Relaxed structures: amorphous SiO2/HfO2 with an oxide layer of 75% Ge and 25% Tc

Each slab has the added oxide between SiO2 below and HfO2 above. Learned potentials melted, quenched and relaxed it. DFT then relaxed only its middle, for up to 12 steps.

A slab (Ge6Hf24O115Si24Tc2), relaxed in r2SCAN:
171
Lattice="10.5 0 0 0 10.5 0 0 0 30" pbc="T T F"
O 1.498 8.148 5.193
O 4.139 8.991 5.323
O 9.318 9.075 5.295
O 3.448 6.298 5.613
O 6.758 9.815 5.563
Si 2.994 7.885 5.796
Si 0.307 8.926 5.984
O 0.81 10.486 6.088
Si 5.265 9.789 6.249
Si 8.231 9.89 6.221
O 5.073 0.924 6.424
O 8.931 0.849 6.613
O 4.364 3.748 6.654
O 0.397 2.699 6.866
Si 3.603 5.219 6.874
Si 0.012 1.104 6.976
Si 4.455 2.186 7.261
O 2.082 4.79 7.305
O 2.825 8.132 7.404
O 10.45 8.149 7.403
O 2.952 1.601 7.459
O 5.263 8.869 7.627
O 8.076 9.159 7.654
Si 1.056 3.74 7.974
O 4.382 6.175 7.982
O 8.307 6.559 8.074
Si 9.045 8.014 8.232
Si 4.171 7.804 8.262
O 0.596 0.721 8.474
O 5.297 2.321 8.66
Si 2.056 1.378 8.792
O 6.665 4.502 8.775
O 10.365 4.466 8.781
O 1.773 2.93 9.188
Si 7.586 5.728 9.323
Si 6.091 3.24 9.664
O 9.438 8.473 9.742
O 3.883 8.049 9.837
O 2.916 0.734 9.945
Si 9.991 4.249 10.338
O 6.624 6.663 10.287
O 8.633 5.144 10.425
O 7.173 2.308 10.454
O 4.91 3.822 10.581
O 9.687 2.713 10.777
Si 9.952 9.408 10.975
O 0.948 10.054 10.991
O 8.899 0.176 11.091
O 0.697 4.837 11.203
Si 8.478 1.752 11.285
Si 2.354 0.264 11.389
Si 3.71 8.309 11.442
Si 6.208 6.618 11.859
O 3.62 9.866 11.851
Si 4.415 4.308 12.02
O 3.106 5.255 11.996
O 2.283 7.814 12.031
O 5.07 7.721 12.121
O 10.118 8.282 12.148
O 2.078 1.406 12.459
Si 1.579 5.002 12.541
O 5.695 5.211 12.496
O 7.597 6.735 12.772
O 8.211 1.95 12.871
O 4.091 3.047 12.934
O 9.321 4.623 13.032
Si 0.947 7.807 12.98
O 0.931 6.233 13.378
Si 2.675 2.471 13.539
O 1.606 3.709 13.507
Tc 8.171 5.407 13.92
O 0.883 8.716 14.292
Ge 7.531 2.107 14.457
O 7.325 3.982 14.541
O 5.911 1.619 14.586
O 6.381 7.281 14.933
O 4.26 8.86 14.852
O 2.988 1.865 14.955
O 9.032 6.09 15.183
O 8.556 1.546 15.712
Tc 5.678 8.607 15.703
O 6.913 9.875 15.655
Si 0.707 8.824 15.92
Hf 4.648 1.926 16.111
O 4.605 3.89 16.059
O 9.682 9.246 16.422
O 1.59 10.073 16.413
O 1.194 7.389 16.509
O 4.03 6.424 16.646
O 6.92 5.445 16.705
O 4.368 0.058 16.785
Hf 8.371 0.04 17.037
Ge 5.168 5.159 17.022
O 5.784 8.208 17.404
O 6.152 2.212 17.609
O 9.658 4.314 17.683
Ge 8.218 5.25 17.835
Hf 2.749 0.019 17.895
Hf 2.484 6.764 17.874
O 2.832 2.067 18.015
O 8.915 1.246 18.643
O 2.32 8.609 18.59
O 5.35 4.752 18.775
O 7.55 9.621 18.822
O 2.74 4.968 18.937
O 8.141 6.539 18.995
Ge 6.096 3.011 19.14
O 4.287 7.197 19.174
Hf 9.589 3.012 19.323
O 7.698 3.95 19.251
O 4.436 10.09 19.349
O 0.999 0.013 19.413
O 0.596 6.756 19.362
Hf 5.797 8.534 19.439
Ge 2.772 3.103 19.47
O 0.985 3.397 19.604
O 4.502 2.659 19.895
Hf 1.224 8.518 20.259
O 6.644 1.669 20.352
Hf 8.204 0.194 20.452
Hf 1.132 5.327 20.602
Hf 4.328 5.79 20.575
Hf 7.631 5.598 20.732
Hf 4.702 0.816 20.811
O 2.581 1.701 20.824
O 6.169 7.009 20.813
Ge 1.041 0.819 20.982
O 9.908 1.624 20.967
O 9.608 4.59 20.985
O 2.49 6.857 21.002
O 9.776 9.38 21.107
O 6.277 9.765 21.137
O 2.861 4.263 21.184
O 6.101 4.428 21.186
O 2.541 9.651 21.279
O 0.964 0.313 22.793
O 4.449 0.306 22.787
O 7.969 0.308 22.792
O 0.965 5.562 22.788
O 4.465 5.558 22.791
O 7.947 5.561 22.793
O 0.959 3.039 22.99
O 4.458 3.029 22.974
O 7.953 3.035 22.98
O 0.964 8.285 22.98
O 4.462 8.281 22.982
O 7.965 8.285 22.99
Hf 2.712 4.152 23.271
Hf 6.204 4.155 23.275
Hf 9.706 4.15 23.273
Hf 2.713 9.403 23.273
Hf 6.212 9.396 23.272
Hf 9.716 9.404 23.279
Hf 0.96 1.566 24.377
Hf 4.456 1.565 24.369
Hf 7.957 1.568 24.371
Hf 0.964 6.819 24.371
Hf 4.461 6.815 24.375
Hf 7.96 6.814 24.377
O 2.708 0.275 24.748
O 6.206 0.274 24.735
O 2.713 5.525 24.742
O 9.709 5.525 24.739
O 9.714 0.276 24.75
O 2.713 2.717 24.799
O 6.204 2.715 24.799
O 9.702 2.716 24.799
O 6.206 5.523 24.753
O 2.711 7.967 24.801
O 6.21 7.965 24.802
O 9.716 7.965 24.802

A slab (Ge6Hf24O115Si24Tc2), relaxed in r2SCAN:
171
Lattice="10.5 0 0 0 10.5 0 0 0 30" pbc="T T F"
O 9.98 6.447 5.167
O 8.835 9.25 5.188
O 1.002 4.284 5.513
O 8.344 1.584 5.595
Si 9.176 7.733 5.806
O 3.7 4.014 5.931
O 8.813 4.104 5.909
O 4.013 0.08 5.969
O 2.123 1.965 6.034
Si 10.143 5.045 6.008
O 7.734 7.048 5.998
O 5.351 8.254 5.962
Si 8.335 0.041 6.117
O 6.27 3.27 6.179
Si 2.203 3.553 6.339
Si 7.845 2.907 6.43
O 1.362 9.98 6.393
O 5.545 5.747 6.549
O 6.756 10.362 6.456
Si 2.582 0.539 6.621
Si 5.262 9.753 6.585
Si 5.084 4.227 6.747
Si 6.294 7.138 6.679
O 10.095 8.07 7.103
O 9.394 0.018 7.372
Si 0.196 9.522 7.458
O 10.331 5.324 7.61
O 1.98 3.914 7.927
O 7.871 2.614 8.045
O 2.798 0.661 8.221
O 6.611 7.559 8.226
O 4.989 9.603 8.172
O 4.756 4.007 8.317
Si 0.583 4.335 8.657
O 10.26 2.956 8.829
O 0.914 9.46 8.907
O 5.33 1.462 9.232
Si 6.03 8.793 9.158
Si 8.757 2.794 9.384
Si 2.298 10.141 9.428
Si 4.748 2.921 9.496
O 7.326 9.685 9.517
O 3.212 2.956 10.032
O 2.984 8.765 9.971
O 0.584 5.108 10.079
O 8.573 1.455 10.254
O 8.598 4.178 10.299
O 5.356 8.371 10.596
O 2.246 0.599 10.719
Si 8.081 10.48 10.683
O 5.658 3.421 10.77
Si 9.723 5.154 10.99
O 9.396 9.598 11.122
O 9.28 6.724 11.158
Si 3.852 8.255 11.241
Si 2.686 2.054 11.251
O 1.351 2.769 11.802
O 3.669 6.727 11.781
O 7.091 0.106 11.97
Ge 9.776 8.166 11.986
O 3.924 2.089 12.337
Si 5.201 3.135 12.309
O 10.107 4.628 12.474
O 3.351 9.155 12.537
O 0.886 8.225 12.637
Si 0.972 3.875 12.917
O 4.734 4.56 12.906
Si 3.583 5.684 13.03
O 9.175 1.53 13.101
O 6.477 2.617 13.147
O 2.13 4.971 13.071
O 1.288 0.314 13.192
Ge 7.47 1.192 13.275
Si 1.923 9.327 13.318
O 8.72 8.216 13.472
Ge 0.139 1.33 14.034
O 0.722 2.992 14.262
O 3.773 6.369 14.48
O 7.129 0.431 14.802
O 2.068 9.015 14.91
O 8.431 6.003 15.213
Tc 8.477 7.668 15.172
O 10.394 0.728 15.617
O 6.972 8.3 15.792
O 3.446 0.54 16.08
O 5.419 2.43 16.064
O 9.744 8.166 16.126
Ge 6.816 1.443 16.216
Si 2.734 9.627 16.273
Hf 3.556 6.327 16.413
O 8.256 2.34 16.599
O 3.834 8.446 16.688
O 1.726 5.82 16.998
Hf 3.671 2.291 17.089
O 1.665 2.502 17.114
O 3.931 4.413 17.143
Hf 10.235 1.973 17.165
O 6.253 0.164 17.45
O 5.374 6.54 17.399
Hf 5.814 8.505 17.581
O 1.732 9.734 17.572
O 8.982 0.254 17.969
O 9.759 3.477 18.614
Hf 5.162 4.893 18.723
Ge 1.751 5.55 18.723
O 7.317 7.899 18.684
O 5.019 2.788 18.813
O 3.559 1.051 18.934
O 7.116 4.826 18.965
O 3.346 6.441 19.003
O 0.258 1.307 19.137
O 0.372 6.449 19.241
Hf 1.873 0.12 19.31
Hf 5.702 0.779 19.382
O 7.531 1.932 19.413
O 4.911 9.161 19.403
Ge 8.216 3.641 19.479
Tc 8.878 0.36 19.684
O 1.867 4.029 19.709
O 9.932 9.412 20.057
O 7.311 10.054 20.298
O 2.101 9.048 20.451
Hf 0.274 2.962 20.55
O 4.482 4.576 20.554
Hf 3.702 7.727 20.6
Hf 7.282 7.951 20.616
Hf 3.75 2.806 20.663
Hf 0.347 7.707 20.72
O 9.089 3.967 20.967
O 9.382 1.352 21.114
O 1.968 1.687 21.082
O 5.569 7.033 21.083
O 5.202 1.458 21.165
O 8.959 7.043 21.165
O 2.059 6.702 21.266
O 0.252 2.793 22.815
O 3.751 2.792 22.818
O 7.255 2.796 22.821
O 0.257 8.042 22.828
O 3.766 8.045 22.826
O 7.261 8.047 22.831
O 0.257 0.268 23.009
O 3.757 0.269 23.016
O 7.257 0.273 23.022
O 0.257 5.521 23.014
O 3.757 5.522 23.013
O 7.257 5.523 23.02
Hf 2.006 1.387 23.3
Hf 5.506 1.387 23.307
Hf 9.008 1.388 23.303
Hf 2.008 6.638 23.308
Hf 5.508 6.639 23.312
Hf 9.008 6.641 23.313
Hf 0.255 4.051 24.398
Hf 3.753 4.052 24.4
Hf 7.255 4.053 24.404
Hf 0.259 9.306 24.405
Hf 3.758 9.303 24.407
Hf 7.258 9.305 24.412
O 2.004 2.762 24.768
O 5.504 2.762 24.774
O 9.006 2.763 24.772
O 2.006 5.202 24.829
O 5.503 5.201 24.835
O 9.008 5.202 24.833
O 2.01 8.013 24.777
O 5.509 8.015 24.782
O 9.009 8.014 24.785
O 2.005 10.455 24.831
O 5.505 10.455 24.836
O 9.012 10.456 24.833

A slab (Ge6Hf24O115Si24Tc2), relaxed in r2SCAN:
171
Lattice="10.5 0 0 0 10.5 0 0 0 30" pbc="T T F"
O 6.786 10.088 5.229
O 9.535 0.22 5.434
O 4.285 0.281 5.422
O 1.712 0.873 5.357
O 4.627 8.132 5.488
O 4.343 5.45 5.736
O 7.779 2.079 5.788
O 3.583 2.873 5.781
O 2.183 6.984 5.804
Si 5.308 9.598 5.84
Si 8.001 0.454 5.967
Si 3.167 1.306 5.99
O 9.868 6.897 6.113
Si 0.483 0.132 6.169
Si 3.774 6.914 6.2
O 8.024 4.979 6.38
O 0.832 9.074 6.442
Si 4.42 4.039 6.564
Si 0.841 7.464 6.592
Si 7.532 3.424 6.712
O 5.934 3.531 6.77
Si 8.569 6.41 7.003
O 7.524 7.674 7.245
O 5.565 9.463 7.437
O 7.997 10.326 7.496
O 0.487 0.898 7.616
O 3.092 1.121 7.595
O 3.866 6.94 7.844
Si 7.041 9.083 7.998
O 8.294 2.97 8.064
O 3.903 4.361 8.078
O 1.005 6.893 8.116
O 9.058 6.115 8.513
Si 1.804 0.98 8.56
Si 3.947 5.738 8.951
Si 10.229 7.086 9.209
O 9.813 8.721 9.393
O 2.135 10.106 9.385
Si 8.42 2.308 9.531
O 6.906 8.974 9.567
O 8.48 0.679 9.735
O 1.702 2.144 9.678
O 5.407 5.928 9.656
O 9.793 2.878 10.138
O 2.894 5.476 10.155
O 4.284 8.98 10.27
O 7.189 2.812 10.421
Si 9.443 10.022 10.359
O 0.021 6.595 10.722
Si 5.803 8.931 10.74
Si 2.799 9.48 10.709
Si 0.509 2.052 10.783
O 0.175 0.442 10.911
Si 5.816 6.071 11.218
O 1.967 8.198 11.177
O 6.222 7.594 11.529
O 7.065 5.155 11.608
O 8.819 9.375 11.73
Si 3.112 5.103 11.754
O 6.098 10.116 11.804
Si 7.075 3.547 11.857
Si 1.015 7.121 11.907
O 2.937 10.487 11.989
O 4.526 5.817 12.146
O 0.768 2.686 12.215
O 3.193 3.607 12.279
O 5.703 3.062 12.487
O 1.884 5.885 12.483
Ge 7.522 9.825 12.756
O 8.307 3.239 12.861
O 0.317 7.805 13.196
Ge 2.938 0.087 13.733
Si 0.935 2.532 13.806
O 7.553 0.545 13.923
Hf 4.326 2.943 13.852
O 4.364 8.136 13.926
O 7.233 8.369 13.855
O 2.389 1.771 14.053
O 4.551 0.536 14.28
O 10.231 1.654 14.385
Hf 8.352 2.286 14.553
O 1.006 3.92 14.642
O 1.865 9.519 14.555
Si 0.821 8.24 14.698
O 3.787 4.595 14.765
Tc 5.773 8.031 14.83
O 6.317 2.593 14.972
O 1.696 7.01 15.324
O 5.898 6.531 15.543
Hf 2.139 5.139 15.645
O 10.034 8.601 15.613
Hf 5.872 0.935 15.927
O 5.759 9.241 16.089
O 8.03 0.925 16.3
O 4.154 2.161 16.253
O 9.171 3.251 16.524
O 8.919 6.106 16.531
O 5.936 4.056 17.064
O 3.315 4.409 17.314
Hf 9.124 7.989 17.312
Ge 9.168 1.647 17.416
Ge 9.493 4.759 17.468
O 0.789 5.175 17.465
O 0.281 1.023 17.591
Tc 4.587 3.286 17.652
O 5.714 1.344 17.907
O 0.313 7.88 18.203
O 7.71 9.225 18.391
Ge 1.157 6.459 18.75
O 8.233 1.767 18.871
O 2.684 2.289 18.931
O 2.858 6.484 18.852
O 8.34 6.698 18.898
Ge 1.383 1.089 19.042
O 9.32 4.248 19.128
O 2.27 10.082 19.175
O 4.942 3.483 19.39
Hf 6.63 0.456 19.505
Hf 6.768 7.729 19.627
O 5.43 9.242 19.794
O 5.463 6.323 20.013
O 0.235 1.743 20.207
O 0.479 6.112 20.315
O 5.015 1.032 20.563
Hf 3.658 2.545 20.749
Hf 9.014 2.542 20.659
Hf 9.053 5.963 20.689
Hf 3.665 6.182 20.682
Hf 3.619 9.806 20.658
O 7.741 1.048 21.137
O 2.896 4.392 21.191
O 7.859 7.639 21.215
O 2.931 7.968 21.206
O 2.582 0.941 21.306
O 8.094 4.316 21.261
O 3.91 2.644 22.877
O 9.161 2.64 22.873
O 3.911 6.143 22.876
O 9.16 6.139 22.874
O 3.91 9.641 22.876
O 9.159 9.638 22.874
O 1.382 2.64 23.072
O 6.633 2.639 23.071
O 1.382 6.142 23.071
O 6.631 6.139 23.069
O 1.382 9.642 23.072
O 6.631 9.64 23.069
Hf 2.494 0.891 23.36
Hf 7.744 0.89 23.356
Hf 2.495 4.393 23.36
Hf 7.745 4.39 23.356
Hf 2.496 7.892 23.359
Hf 7.744 7.89 23.357
Hf 5.159 2.64 24.461
Hf 10.407 2.639 24.46
Hf 5.158 6.139 24.46
Hf 10.407 6.139 24.459
Hf 5.159 9.639 24.461
Hf 10.409 9.639 24.46
O 3.861 0.893 24.834
O 9.11 0.892 24.831
O 3.861 4.396 24.836
O 9.111 4.391 24.832
O 3.861 7.892 24.835
O 9.11 7.89 24.832
O 1.053 0.889 24.884
O 6.303 0.889 24.882
O 1.052 4.39 24.882
O 6.303 4.389 24.882
O 1.053 7.89 24.884
O 6.304 7.889 24.88

A slab (Ge6Hf24O115Si24Tc2), relaxed in r2SCAN:
171
Lattice="10.5 0 0 0 10.5 0 0 0 30" pbc="T T F"
O 10.209 9.089 5.334
O 7.659 10.104 5.324
O 9.969 1.146 5.421
O 5.818 1.536 5.439
O 5.078 9.391 5.399
O 4.571 6.675 5.515
O 2.568 8.235 5.534
O 1.618 2.688 5.684
Si 6.171 0 5.9
O 4.926 4.071 5.885
O 2.42 5.132 5.925
Si 9.177 10.267 5.854
Si 4.148 8.184 5.988
Si 1.2 8.951 6.048
O 7.561 3.459 6.073
O 1.77 10.483 6.06
Si 0.911 1.338 6.19
Si 6.017 2.934 6.278
Si 4.015 5.354 6.303
Si 1.333 4.062 6.519
O 10.188 4.301 6.525
Si 8.727 3.839 7.163
O 0.701 8.116 7.352
O 6.209 0.022 7.53
O 9.097 10.41 7.494
O 4.386 8.223 7.611
O 0.667 1.459 7.79
O 5.759 2.565 7.849
O 4.184 5.686 7.912
O 1.819 3.884 8.04
O 8.077 5.046 8.024
O 8.884 2.545 8.136
Si 9.695 1.157 8.38
Si 5.887 1.155 8.639
Si 4.749 7.035 8.671
O 6.361 6.863 8.881
Si 0.97 7.788 8.887
O 1.712 6.329 8.961
Si 1.799 4.77 9.335
O 4.514 0.842 9.42
Si 7.355 5.691 9.39
O 2.003 8.909 9.429
O 7.053 1.169 9.765
O 9.857 0.849 9.921
O 10.266 7.547 9.922
O 0.496 4.197 10.113
O 4.046 7.406 10.111
O 3.097 4.357 10.188
O 6.383 4.692 10.253
O 8.279 6.306 10.585
Si 2.945 8.478 10.685
Si 4.205 0.702 11.004
O 3.086 1.82 11.349
Si 9.677 6.791 11.267
O 3.674 9.74 11.332
Si 7.041 1.311 11.393
Si 9.857 0.994 11.521
Si 3.152 3.433 11.513
Si 0.361 3.993 11.718
Si 6.171 4.091 11.738
O 7.178 2.852 11.827
O 5.579 0.815 11.871
O 1.9 8.029 11.855
O 8.348 0.587 12.002
O 10.153 2.545 11.973
O 4.637 3.712 12.035
O 0.415 10.392 12.022
O 10.18 5.433 12.083
O 1.857 3.888 12.389
O 9.881 7.957 12.414
Si 0.72 8.907 12.626
O 6.481 4.984 13.072
O 1.241 9.249 14.113
O 4.258 6.271 14.226
O 4.66 3.667 14.733
Tc 5.514 5.289 14.651
O 7.474 2.425 14.941
O 6.871 6.586 14.863
O 2.415 1.53 15.026
Ge 1.89 10.347 15.348
O 6.487 9.218 15.763
Ge 3.712 2.424 15.908
Ge 7.551 7.879 15.914
O 9.281 8.103 15.881
O 3.309 9.541 15.902
O 9.933 2.41 16.041
O 4.892 1.282 16.432
Tc 8.301 2.362 16.403
O 5.488 5.171 16.478
O 0.579 10.255 16.525
Hf 4.936 9.82 16.889
O 3.144 3.535 17.077
Ge 0.011 8.667 17.061
O 7.899 0.833 17.224
O 7.85 3.801 17.298
O 1.359 7.635 17.37
O 7.181 7.145 17.462
O 4.481 7.786 17.564
Ge 5.472 6.353 17.788
O 9.668 8.829 18.629
O 4.03 5.662 18.746
O 1.121 2.601 18.922
Hf 2.642 7.323 18.915
O 4.497 10.048 18.89
Hf 2.647 3.817 19.08
O 1.537 5.608 19.107
O 6.548 2.271 19.236
O 9.061 2.319 19.152
O 6.495 5.716 19.171
O 9.114 5.719 19.164
O 7.016 9.27 19.164
O 2.005 9.404 19.292
Hf 7.9 0.66 19.375
O 3.55 1.924 19.416
Hf 7.977 3.993 19.497
Hf 8.096 7.462 19.452
Ge 3.01 0.29 19.867
O 4.252 7.585 20.438
Hf 0.114 2.291 20.543
O 9.53 0.308 20.553
Hf 0.159 5.689 20.608
Hf 0.296 9.204 20.561
Hf 5.5 9.226 20.599
Hf 5.209 2.208 20.692
O 4.149 3.993 20.652
Hf 5.168 5.718 20.716
O 9.443 3.998 20.929
O 1.54 7.441 20.907
O 9.522 7.595 20.864
O 1.55 0.591 21.021
O 6.741 0.517 21.077
O 1.484 3.969 21.08
O 6.676 4.058 21.105
O 6.769 7.473 21.064
O 4.208 0.299 21.209
O 0.368 2.239 22.725
O 5.619 2.242 22.729
O 0.373 5.742 22.728
O 5.622 5.74 22.728
O 0.371 9.244 22.728
O 5.621 9.243 22.73
O 2.896 2.241 22.927
O 8.147 2.24 22.924
O 2.9 5.74 22.926
O 8.149 5.741 22.923
O 2.899 9.242 22.926
O 8.148 9.241 22.932
Hf 1.786 0.49 23.211
Hf 7.036 0.491 23.214
Hf 1.786 3.991 23.212
Hf 7.035 3.991 23.212
Hf 1.788 7.491 23.212
Hf 7.037 7.49 23.213
Hf 4.371 2.24 24.316
Hf 9.623 2.239 24.312
Hf 4.374 5.739 24.315
Hf 9.622 5.739 24.313
Hf 4.373 9.241 24.314
Hf 9.626 9.24 24.316
O 0.421 0.492 24.685
O 3.228 0.491 24.738
O 5.669 0.492 24.687
O 8.479 0.492 24.74
O 0.418 3.99 24.683
O 3.227 3.991 24.741
O 5.669 3.989 24.685
O 8.477 3.991 24.736
O 0.42 7.492 24.684
O 3.229 7.491 24.737
O 5.67 7.489 24.686
O 8.479 7.488 24.739

A slab (Ge6Hf24O115Si24Tc2), relaxed in r2SCAN:
171
Lattice="10.5 0 0 0 10.5 0 0 0 31" pbc="T T F"
O 7.376 3.233 5.495
O 6.539 0.26 5.903
Si 7.037 1.801 6.28
O 9.09 5.178 6.395
O 6.461 5.6 6.449
Si 7.638 4.477 6.536
O 8.537 1.467 6.808
O 4.227 7.091 6.909
O 10.352 9.984 6.865
O 5.668 2.308 7.02
O 6.605 8.215 6.968
O 0.634 2.072 7.088
O 10.481 7.232 7.123
Si 6.073 9.755 7.12
Si 5.798 6.813 7.278
O 4.453 9.65 7.257
Si 9.944 0.983 7.394
O 2.06 8.692 7.39
O 3.15 3.108 7.485
O 0.946 4.693 7.497
Si 10.15 5.696 7.52
Si 0.469 8.68 7.64
Si 3.575 8.362 7.727
Si 1.544 3.213 7.826
O 7.687 3.846 8.034
Si 4.573 2.698 8.146
O 6.627 10.364 8.535
O 5.784 6.479 8.885
O 9.738 0.863 8.995
O 9.519 5.755 9.014
O 4.537 1.378 9.102
O 5.279 3.87 9.06
O 0.088 8.867 9.222
O 3.736 7.984 9.316
O 1.504 2.949 9.414
Si 6.876 3.673 9.418
Si 5.978 0.838 9.667
O 6.994 2.111 9.841
Si 4.855 7.064 10.038
O 7.675 4.598 10.499
Si 9.134 5.364 10.518
Si 10.02 0.658 10.586
Ge 1.117 8.77 10.63
Si 0.856 3.244 10.893
O 5.846 7.999 10.875
O 10.424 4.551 11.024
O 4.208 5.939 10.975
O 0.975 10.443 10.991
O 5.795 0.295 11.183
O 10.265 2.097 11.241
O 1.801 7.456 11.3
O 8.873 10.316 11.388
O 9.053 6.665 11.485
O 2.079 3.38 11.909
O 3.842 1.531 12.314
Si 5.738 8.21 12.46
Si 4.947 0.387 12.598
Si 4.301 5.682 12.575
O 4.476 4.096 12.797
O 4.499 9.254 12.763
Si 3.295 2.952 12.894
O 7.062 8.947 12.936
Si 8.448 9.779 12.884
Si 9.469 6.915 13.043
O 5.448 6.735 13.118
O 2.925 6.067 13.336
O 9.431 8.532 13.293
O 0.49 6.528 13.436
O 1.557 9.007 13.455
O 8.363 0.544 13.879
O 8.55 5.897 13.903
Tc 1.993 7.519 14.044
O 5.6 0.562 14.053
O 0.043 1.749 14.31
O 2.753 2.842 14.396
O 8.374 3.273 14.674
O 3.019 0.083 14.79
Si 9.001 1.743 14.802
O 3.473 8.025 14.862
Si 8.587 4.833 15.148
Hf 1.703 1.421 15.257
Hf 4.69 9.753 15.377
O 1.209 7.437 15.699
O 6.063 8.185 15.805
O 9.993 4.939 15.958
O 4.712 5.555 16.023
O 7.45 5.422 16.156
O 8.903 1.308 16.379
Ge 6.147 6.561 16.373
O 0.745 10.127 16.471
O 5.659 0.731 16.692
O 2.435 4.533 17.023
Hf 0.841 5.868 17.007
O 1.135 2.088 17.081
O 3.644 9.752 17.23
Ge 3.835 5.64 17.527
Hf 1.899 8.909 17.538
O 2.769 7.024 17.725
Hf 10.154 0.715 17.76
O 0.148 7.476 18.036
O 5.758 6.466 18.151
Tc 4.986 1.036 18.258
O 3.475 1.906 18.285
Hf 1.764 3.278 18.62
O 6.025 2.188 18.857
O 0.657 5.025 18.915
O 1.196 9.971 19.137
O 10.498 2.208 19.161
O 3.655 5.05 19.227
O 5.128 10.204 19.4
O 8.92 0.194 19.481
O 8.271 7.924 19.534
O 8.44 5.457 19.66
Hf 10.05 6.779 19.807
Hf 6.715 6.649 20.001
Ge 3.165 6.38 20.329
O 1.796 7.513 20.301
O 4.574 7.396 20.517
Ge 9.556 1.639 20.556
O 7.998 2.459 20.643
O 2.144 3.059 20.566
Hf 8.338 9.366 21.044
Hf 1.315 9.394 21.079
Hf 8.436 4.232 21.268
O 10.075 8.25 21.258
Hf 5.07 9.361 21.304
O 6.717 8.124 21.388
O 10.173 0.284 21.644
Ge 1.194 4.097 21.563
O 6.761 5.369 21.605
O 10.335 5.416 21.584
O 3.142 10.108 21.586
O 6.652 0.068 21.685
O 10.216 2.989 21.659
O 2.687 5.383 21.694
O 1.389 4.184 23.356
O 4.883 4.185 23.355
O 8.385 4.19 23.35
O 1.383 9.436 23.353
O 4.891 9.437 23.351
O 8.382 9.438 23.353
O 4.888 1.461 23.547
O 8.386 1.466 23.538
O 1.388 6.71 23.549
O 4.886 6.712 23.545
O 8.385 6.713 23.546
O 1.384 1.46 23.553
Hf 3.135 0.348 23.836
Hf 6.638 0.345 23.835
Hf 10.133 0.348 23.837
Hf 3.136 5.595 23.841
Hf 6.634 5.597 23.836
Hf 10.135 5.599 23.836
Hf 1.385 2.933 24.94
Hf 4.887 2.93 24.938
Hf 8.385 2.932 24.932
Hf 1.386 8.182 24.936
Hf 4.887 8.182 24.936
Hf 8.384 8.182 24.937
O 3.135 4.223 25.314
O 6.634 4.222 25.306
O 10.134 4.225 25.308
O 3.136 9.475 25.305
O 6.635 9.474 25.311
O 10.13 9.475 25.308
O 3.137 1.782 25.364
O 6.64 1.781 25.361
O 10.131 1.784 25.363
O 3.137 7.034 25.364
O 6.634 7.031 25.363
O 10.135 7.033 25.362
